Relaxed structures from a DFT study of CH2C(NH2)NH2 adsorbed on Ni/Si-terminated NiSi(111)

They can include metastable forms and reference structures, such as a clean host or a free molecule. Learned potentials proposed many of the starting structures, and made any amorphous part.

A slab (C2H6N2Ni42Si48), relaxed in rev-vdW-DF2 with the first 51 atoms held:
100
Lattice="12.2077 0 0 -3.6401 9.4845 0 0 0 25" pbc="T T F"
Si 10.925 0.632 6
Si 5.643 3.794 6
Si 0.36 6.955 6
Ni 10.224 2.833 6.214
Ni 4.942 5.995 6.214
Ni -0.341 9.156 6.214
Si 5.426 0.475 6.349
Si 0.144 3.637 6.349
Si 7.069 6.798 6.349
Si 1.746 1.488 6.425
Si 8.671 4.65 6.425
Si 3.389 7.811 6.425
Ni 3.874 2.291 6.56
Ni -1.409 5.453 6.56
Ni 5.516 8.614 6.56
Si 8.455 1.331 6.774
Si 3.172 4.492 6.774
Si -2.11 7.654 6.774
Ni 6.365 2.25 7.511
Ni 1.083 5.412 7.511
Ni 8.008 8.573 7.511
Ni -0.119 1.743 7.78
Ni 6.806 4.905 7.78
Ni 1.523 8.066 7.78
Si 9.998 2.662 8.517
Si 4.716 5.824 8.517
Si -0.567 8.985 8.517
Ni 2.372 1.702 8.731
Ni 9.297 4.863 8.731
Ni 4.015 8.025 8.731
Si 6.102 0.357 8.942
Si 4.499 2.505 8.866
Si 0.82 3.518 8.942
Si -0.783 5.667 8.866
Si 7.745 6.68 8.942
Si 6.142 8.828 8.866
Ni 8.229 1.16 9.077
Ni 2.947 4.321 9.077
Ni -2.336 7.483 9.077
Si 0.603 0.2 9.291
Si 7.528 3.361 9.291
Si 2.246 6.522 9.291
Ni 10.721 1.119 10.028
Ni 5.438 4.28 10.028
Ni 0.156 7.441 10.028
Ni 4.236 0.612 10.296
Ni -1.046 3.773 10.296
Ni 5.879 6.934 10.296
Si 2.147 1.531 11.033
Si 9.072 4.692 11.033
Si 3.789 7.854 11.033
Ni 6.724 0.545 11.234
Ni 1.435 3.726 11.216
Ni 8.372 6.906 11.242
Si 8.859 1.344 11.417
Si 3.553 4.507 11.389
Si -1.696 7.672 11.419
Si 5.172 2.363 11.478
Si -0.1 5.526 11.511
Si 6.815 8.704 11.475
Ni 0.379 0.011 11.591
Ni 7.317 3.17 11.585
Ni 2.034 6.342 11.579
Si 6.663 5.393 11.721
Si -0.304 2.233 11.792
Si 1.288 8.557 11.784
Ni 9.791 3.131 12.546
Ni 4.462 6.256 12.584
Ni -0.826 9.474 12.559
Ni 4.911 8.907 12.84
Ni 3.298 2.633 12.876
Ni -1.979 5.78 12.864
Si 6.518 0.237 13.619
Si 1.286 3.482 13.615
Ni 5.765 2.482 13.711
Ni 0.524 5.739 13.74
Si 8.182 6.602 13.654
Ni 7.336 8.807 13.718
Si 4.384 4.324 13.939
Ni 6.547 4.948 13.868
Si 0.901 0.048 13.957
Si 9.523 1.197 14.004
Ni -0.498 1.871 13.979
Si 7.902 3.11 13.96
Si 2.646 6.763 13.968
Ni 1.024 8.288 13.974
Si -1.114 7.566 14.056
Si -1.036 4.101 14.229
Si 5.777 7.185 14.247
Si 4.154 0.976 14.268
N 3.714 4.884 15.686
C 3.474 6.399 15.761
H 2.803 4.434 15.863
C 4.822 7.105 15.925
H 4.629 8.152 16.215
H 4.352 4.585 16.441
H 1.609 6.722 16.574
H 5.424 6.644 16.73
N 2.587 6.636 16.875
H 2.84 7.479 17.39

A slab (C2H6N2Ni42Si48), relaxed in rev-vdW-DF2 with the first 51 atoms held:
100
Lattice="12.2077 0 0 -3.6401 9.4845 0 0 0 25" pbc="T T F"
Si 10.925 0.632 6
Si 5.643 3.794 6
Si 0.36 6.955 6
Ni 10.224 2.833 6.214
Ni 4.942 5.995 6.214
Ni -0.341 9.156 6.214
Si 5.426 0.475 6.349
Si 0.144 3.637 6.349
Si 7.069 6.798 6.349
Si 1.746 1.488 6.425
Si 8.671 4.65 6.425
Si 3.389 7.811 6.425
Ni 3.874 2.291 6.56
Ni -1.409 5.453 6.56
Ni 5.516 8.614 6.56
Si 8.455 1.331 6.774
Si 3.172 4.492 6.774
Si -2.11 7.654 6.774
Ni 6.365 2.25 7.511
Ni 1.083 5.412 7.511
Ni 8.008 8.573 7.511
Ni -0.119 1.743 7.78
Ni 6.806 4.905 7.78
Ni 1.523 8.066 7.78
Si 9.998 2.662 8.517
Si 4.716 5.824 8.517
Si -0.567 8.985 8.517
Ni 2.372 1.702 8.731
Ni 9.297 4.863 8.731
Ni 4.015 8.025 8.731
Si 6.102 0.357 8.942
Si 4.499 2.505 8.866
Si 0.82 3.518 8.942
Si -0.783 5.667 8.866
Si 7.745 6.68 8.942
Si 6.142 8.828 8.866
Ni 8.229 1.16 9.077
Ni 2.947 4.321 9.077
Ni -2.336 7.483 9.077
Si 0.603 0.2 9.291
Si 7.528 3.361 9.291
Si 2.246 6.522 9.291
Ni 10.721 1.119 10.028
Ni 5.438 4.28 10.028
Ni 0.156 7.441 10.028
Ni 4.236 0.612 10.296
Ni -1.046 3.773 10.296
Ni 5.879 6.934 10.296
Si 2.147 1.531 11.033
Si 9.072 4.692 11.033
Si 3.789 7.854 11.033
Ni 6.726 0.548 11.233
Ni 1.44 3.723 11.211
Ni 8.368 6.907 11.249
Si 8.861 1.348 11.417
Si 3.565 4.49 11.413
Si -1.697 7.669 11.418
Si 5.17 2.364 11.471
Si -0.093 5.523 11.505
Si 6.814 8.71 11.471
Ni 0.378 0.01 11.593
Ni 7.317 3.168 11.581
Ni 2.039 6.335 11.576
Si 6.659 5.387 11.716
Si -0.302 2.236 11.793
Si 1.294 8.553 11.782
Ni 9.794 3.133 12.549
Ni 4.441 6.245 12.585
Ni -0.824 9.471 12.552
Ni 4.911 8.916 12.842
Ni 3.301 2.634 12.871
Ni -1.967 5.772 12.861
Si 6.516 0.243 13.618
Si 1.297 3.488 13.614
Ni 5.764 2.487 13.692
Ni 0.519 5.742 13.736
Si 8.207 6.576 13.661
Ni 7.338 8.794 13.726
Ni 6.523 4.953 13.862
Si 0.908 0.042 13.956
Si 9.525 1.207 14.007
Ni -0.492 1.866 13.979
Si 7.895 3.122 13.955
Si 2.629 6.737 13.981
Ni 1.028 8.293 13.973
Si 4.346 4.307 14.074
Si 5.801 7.163 14.144
Si -1.108 7.569 14.051
Si -1.027 4.095 14.233
Si 4.158 0.983 14.256
C 3.717 4.917 15.81
C 3.454 6.421 15.769
N 4.823 7.156 15.815
H 2.774 4.407 16.058
H 4.608 8.134 16.062
H 4.464 4.643 16.58
H 5.372 6.775 16.601
H 1.918 7.538 16.568
N 2.68 6.922 16.875
H 2.291 6.175 17.451

A slab (C2H6N2Ni42Si48), relaxed in rev-vdW-DF2 with the first 51 atoms held:
100
Lattice="12.2077 0 0 -3.6401 9.4845 0 0 0 25" pbc="T T F"
Si 10.925 0.632 6
Si 5.643 3.794 6
Si 0.36 6.955 6
Ni 10.224 2.833 6.214
Ni 4.942 5.995 6.214
Ni -0.341 9.156 6.214
Si 5.426 0.475 6.349
Si 0.144 3.637 6.349
Si 7.069 6.798 6.349
Si 1.746 1.488 6.425
Si 8.671 4.65 6.425
Si 3.389 7.811 6.425
Ni 3.874 2.291 6.56
Ni -1.409 5.453 6.56
Ni 5.516 8.614 6.56
Si 8.455 1.331 6.774
Si 3.172 4.492 6.774
Si -2.11 7.654 6.774
Ni 6.365 2.25 7.511
Ni 1.083 5.412 7.511
Ni 8.008 8.573 7.511
Ni -0.119 1.743 7.78
Ni 6.806 4.905 7.78
Ni 1.523 8.066 7.78
Si 9.998 2.662 8.517
Si 4.716 5.824 8.517
Si -0.567 8.985 8.517
Ni 2.372 1.702 8.731
Ni 9.297 4.863 8.731
Ni 4.015 8.025 8.731
Si 6.102 0.357 8.942
Si 4.499 2.505 8.866
Si 0.82 3.518 8.942
Si -0.783 5.667 8.866
Si 7.745 6.68 8.942
Si 6.142 8.828 8.866
Ni 8.229 1.16 9.077
Ni 2.947 4.321 9.077
Ni -2.336 7.483 9.077
Si 0.603 0.2 9.291
Si 7.528 3.361 9.291
Si 2.246 6.522 9.291
Ni 10.721 1.119 10.028
Ni 5.438 4.28 10.028
Ni 0.156 7.441 10.028
Ni 4.236 0.612 10.296
Ni -1.046 3.773 10.296
Ni 5.879 6.934 10.296
Si 2.147 1.531 11.033
Si 9.072 4.692 11.033
Si 3.789 7.854 11.033
Ni 1.445 3.714 11.209
Ni 8.369 6.881 11.224
Ni 6.705 0.568 11.271
Si 8.855 1.343 11.417
Si 3.572 4.519 11.396
Si -1.701 7.672 11.428
Si 5.164 2.385 11.458
Si -0.116 5.525 11.493
Si 6.81 8.688 11.498
Ni 0.381 0.011 11.583
Ni 7.304 3.172 11.585
Ni 2.016 6.333 11.581
Si -0.326 2.223 11.797
Si 6.613 5.394 11.794
Si 1.323 8.541 11.766
Ni 9.771 3.138 12.544
Ni 4.492 6.305 12.534
Ni -0.81 9.463 12.594
Ni 3.284 2.628 12.839
Ni -1.999 5.771 12.862
Ni 4.917 8.939 12.868
Si 1.254 3.455 13.573
Si 8.195 6.632 13.626
Si 6.517 0.266 13.668
Ni 5.733 2.511 13.683
Ni 0.447 5.677 13.725
Ni 7.347 8.851 13.725
Si 7.863 3.203 13.942
Si 2.587 6.37 13.941
Ni 1.135 8.165 13.942
Si 0.909 0.051 13.951
Si 9.494 1.246 14.026
Ni -0.509 1.87 14
Si 4.239 4.41 13.96
Ni 6.442 5.026 13.989
Si -1.071 7.545 14.024
Si 4.159 0.948 14.244
Si -1.094 4.073 14.268
Si 5.827 7.227 14.265
C 3.689 0.963 16.187
H 1.349 2.092 16.241
H 2.863 0.248 16.311
C 3.333 2.3 16.645
H 4.588 0.587 16.693
N 2.058 2.687 16.684
H 5.251 2.928 16.707
H 1.813 3.675 16.741
N 4.3 3.155 17.001
H 4.106 4.156 17.033

A slab (C2H6N2Ni42Si48), relaxed in rev-vdW-DF2 with the first 51 atoms held:
100
Lattice="12.2077 0 0 -3.6401 9.4845 0 0 0 25" pbc="T T F"
Si 10.925 0.632 6
Si 5.643 3.794 6
Si 0.36 6.955 6
Ni 10.224 2.833 6.214
Ni 4.942 5.995 6.214
Ni -0.341 9.156 6.214
Si 5.426 0.475 6.349
Si 0.144 3.637 6.349
Si 7.069 6.798 6.349
Si 1.746 1.488 6.425
Si 8.671 4.65 6.425
Si 3.389 7.811 6.425
Ni 3.874 2.291 6.56
Ni -1.409 5.453 6.56
Ni 5.516 8.614 6.56
Si 8.455 1.331 6.774
Si 3.172 4.492 6.774
Si -2.11 7.654 6.774
Ni 6.365 2.25 7.511
Ni 1.083 5.412 7.511
Ni 8.008 8.573 7.511
Ni -0.119 1.743 7.78
Ni 6.806 4.905 7.78
Ni 1.523 8.066 7.78
Si 9.998 2.662 8.517
Si 4.716 5.824 8.517
Si -0.567 8.985 8.517
Ni 2.372 1.702 8.731
Ni 9.297 4.863 8.731
Ni 4.015 8.025 8.731
Si 6.102 0.357 8.942
Si 4.499 2.505 8.866
Si 0.82 3.518 8.942
Si -0.783 5.667 8.866
Si 7.745 6.68 8.942
Si 6.142 8.828 8.866
Ni 8.229 1.16 9.077
Ni 2.947 4.321 9.077
Ni -2.336 7.483 9.077
Si 0.603 0.2 9.291
Si 7.528 3.361 9.291
Si 2.246 6.522 9.291
Ni 10.721 1.119 10.028
Ni 5.438 4.28 10.028
Ni 0.156 7.441 10.028
Ni 4.236 0.612 10.296
Ni -1.046 3.773 10.296
Ni 5.879 6.934 10.296
Si 2.147 1.531 11.033
Si 9.072 4.692 11.033
Si 3.789 7.854 11.033
Ni 6.725 0.556 11.228
Ni 8.367 6.878 11.227
Ni 1.425 3.729 11.258
Si 8.864 1.346 11.429
Si 3.575 4.498 11.417
Si -0.117 5.549 11.44
Si -1.709 7.68 11.408
Si 5.17 2.364 11.5
Si 6.809 8.69 11.489
Ni 0.376 0.012 11.584
Ni 7.31 3.168 11.584
Ni 2.026 6.332 11.574
Si -0.317 2.217 11.756
Si 6.609 5.385 11.8
Si 1.326 8.552 11.797
Ni 4.494 6.295 12.532
Ni -0.791 9.46 12.544
Ni 9.754 3.136 12.594
Ni -1.993 5.791 12.824
Ni 3.28 2.615 12.867
Ni 4.925 8.934 12.865
Si 6.549 0.305 13.63
Si 1.236 3.423 13.635
Ni 0.465 5.678 13.641
Si 8.2 6.599 13.627
Ni 5.709 2.525 13.731
Ni 7.377 8.83 13.713
Si 0.947 0.038 13.944
Ni -0.502 1.828 13.931
Si 2.596 6.38 13.922
Si 9.501 1.222 14.031
Si 7.84 3.208 13.957
Si 4.216 4.408 14.033
Ni 6.421 5.027 13.998
Si -1.054 7.556 14.017
Ni 1.153 8.183 13.994
Si -1.108 4.11 14.205
Si 5.84 7.229 14.245
Si 4.181 0.903 14.271
C -1.459 4.277 16.164
H 10.145 5.183 16.303
H 10.196 3.382 16.479
H 0.222 2.397 16.619
H -0.044 6.39 16.598
C -0.147 4.379 16.785
N 0.394 5.577 17.039
N 0.547 3.265 17.056
H 1.405 5.661 17.141
H 1.551 3.316 17.218
